Relaxed crystal structures

LuPt2In (C2/m), relaxed in r2SCAN:
{"group": "C2/m", "cell": {"a": 15.149, "b": 6.484, "c": 4.803, "beta": 109.07}, "sites": [["Lu", "2a", 0, 0, 0], ["Lu", "4i", 0.3326, 0, 0.362], ["In", "2b", 0, 0.5, 0], ["In", "4i", 0.3334, 0.5, 0.357], ["Pt", "4h", 0, 0.2493, 0.5], ["Pt", "8j", 0.3339, 0.2474, 0.8713]]}

LaPd2In (Fm-3m), relaxed in r2SCAN:
{"group": "Fm-3m", "cell": {"a": 6.987}, "sites": [["La", "4a", 0, 0, 0], ["In", "4b", 0.5, 0.5, 0.5], ["Pd", "8c", 0.25, 0.25, 0.25]]}

LaPd2In (R-3m), no spin, relaxed in r2SCAN:
{"group": "R-3m", "cell": {"a": 4.663, "c": 14.235}, "sites": [["La", "3a", 0, 0, 0], ["In", "3b", 0, 0, 0.5], ["Pd", "6c", 0, 0, 0.2118]]}

YPt2In (R-3m), no spin, relaxed in r2SCAN:
{"group": "R-3m", "cell": {"a": 4.632, "c": 12.947}, "sites": [["Y", "3a", 0, 0, 0], ["In", "3b", 0, 0, 0.5], ["Pt", "6c", 0, 0, 0.2229]]}
